Relaxed surfaces of PtCZr3 (Pnma)

Miller indices refer to the conventional cell with roughly a = 6.4 Å, b = 8.8 Å, c = 6.1 Å. A slab's termination, or an adsorbate's site, needn't be the most stable one. Unless it was free, the lattice is the bulk crystal's, which may come from another functional.

A (100) slab with CO added as an adsorbate (9 C, 1 O, 8 Pt and 24 Zr atoms), relaxed in r2SCAN+rVV10 with the first 20 atoms held:
42
Lattice="6.2264 0 0 0 8.9276 0 0 0 27.3358" pbc="T T F"
Zr 4.218 4.62 6.61
Zr 4.218 8.771 6.61
Zr 0.504 6.696 7.447
C 6.135 4.53 7.57
C 6.135 8.861 7.57
Pt 3.343 2.232 7.796
Zr 5.996 2.232 7.766
Pt 3.226 6.696 7.938
Zr 1.85 0.312 8.875
Zr 1.85 4.152 8.875
Zr 4.971 4.845 9.577
Zr 4.971 8.547 9.577
Pt 0.08 2.232 10.526
Zr 2.529 6.696 10.677
C 3.092 4.476 10.817
C 3.092 8.915 10.817
Zr 3.638 2.232 10.88
Pt 6.105 6.696 11.174
Zr 1.275 0.425 12.123
Zr 1.275 4.039 12.123
Zr 4.385 4.893 12.73
Zr 4.385 8.498 12.73
Pt 2.979 2.232 13.627
C 6.201 0.009 14.006
C 6.201 4.454 14.007
Zr 0.537 6.695 13.996
Zr 5.639 2.231 14.084
Pt 3.195 6.695 14.311
Zr 1.851 0.424 15.297
Zr 1.851 4.039 15.298
Zr 4.964 4.764 15.977
Zr 4.964 8.626 15.977
Pt 0.165 2.231 16.727
Pt 0.24 6.695 16.997
Zr 2.766 6.695 17.055
C 3.055 0.065 17.194
C 3.055 4.397 17.195
Zr 3.697 2.231 17.642
Zr 1.295 0.508 18.462
Zr 1.295 3.952 18.463
C 2.45 2.23 19.285
O 1.249 2.229 19.91

A (100) slab with CO added as an adsorbate (9 C, 1 O, 8 Pt and 24 Zr atoms), relaxed in r2SCAN+rVV10 with the first 20 atoms held:
42
Lattice="6.2264 0 0 0 8.9276 0 0 0 27.3358" pbc="T T F"
Zr 4.218 4.62 6.61
Zr 4.218 8.771 6.61
Zr 0.504 6.696 7.447
C 6.135 4.53 7.57
C 6.135 8.861 7.57
Pt 3.343 2.232 7.796
Zr 5.996 2.232 7.766
Pt 3.226 6.696 7.938
Zr 1.85 0.312 8.875
Zr 1.85 4.152 8.875
Zr 4.971 4.845 9.577
Zr 4.971 8.547 9.577
Pt 0.08 2.232 10.526
Zr 2.529 6.696 10.677
C 3.092 4.476 10.817
C 3.092 8.915 10.817
Zr 3.638 2.232 10.88
Pt 6.105 6.696 11.174
Zr 1.275 0.425 12.123
Zr 1.275 4.039 12.123
Zr 4.378 4.884 12.713
Zr 4.378 8.51 12.714
Pt 2.981 2.226 13.693
Zr 0.542 6.693 13.932
C 6.212 0.009 13.994
C 6.198 4.448 13.995
Zr 5.656 2.23 14.161
Pt 3.227 6.699 14.348
Zr 1.849 0.322 15.314
Zr 1.838 4.129 15.298
Zr 4.924 4.871 15.905
Zr 4.944 8.547 15.9
Pt 0.119 2.219 16.816
Pt 0.279 6.691 16.905
C 3.076 4.357 17.224
C 3.103 0.078 17.257
Zr 3.708 2.226 17.344
Zr 2.981 6.694 17.529
Zr 1.236 4.241 18.322
Zr 1.225 0.216 18.365
C 1.232 7.103 18.904
O 1.788 5.976 19.398

A (100) slab (8 C, 8 Pt and 24 Zr atoms), relaxed in r2SCAN+rVV10 with the first 20 atoms held:
40
Lattice="6.2264 0 0 0 8.9276 0 0 0 27.3358" pbc="T T F"
Zr 4.218 4.62 6.61
Zr 4.218 8.771 6.61
Zr 0.504 6.696 7.447
C 6.135 4.53 7.57
C 6.135 8.861 7.57
Pt 3.343 2.232 7.796
Zr 5.996 2.232 7.766
Pt 3.226 6.696 7.938
Zr 1.85 0.312 8.875
Zr 1.85 4.152 8.875
Zr 4.971 4.845 9.577
Zr 4.971 8.547 9.577
Pt 0.08 2.232 10.526
Zr 2.529 6.696 10.677
C 3.092 4.476 10.817
C 3.092 8.915 10.817
Zr 3.638 2.232 10.88
Pt 6.105 6.696 11.174
Zr 1.275 0.425 12.123
Zr 1.275 4.039 12.123
Zr 4.389 4.888 12.713
Zr 4.389 8.502 12.712
Pt 2.993 2.232 13.667
C 6.206 0.012 14.017
C 6.206 4.451 14.018
Zr 0.527 6.695 13.952
Zr 5.644 2.231 14.158
Pt 3.195 6.695 14.312
Zr 1.857 0.377 15.259
Zr 1.857 4.086 15.259
Zr 4.964 4.776 15.957
Zr 4.964 8.614 15.957
Pt 0.115 2.231 16.9
Pt 0.236 6.695 17.037
Zr 2.881 6.695 17.069
C 3.026 0.06 17.266
C 3.025 4.401 17.267
Zr 3.614 2.231 17.38
Zr 1.11 0.155 18.23
Zr 1.11 4.306 18.23
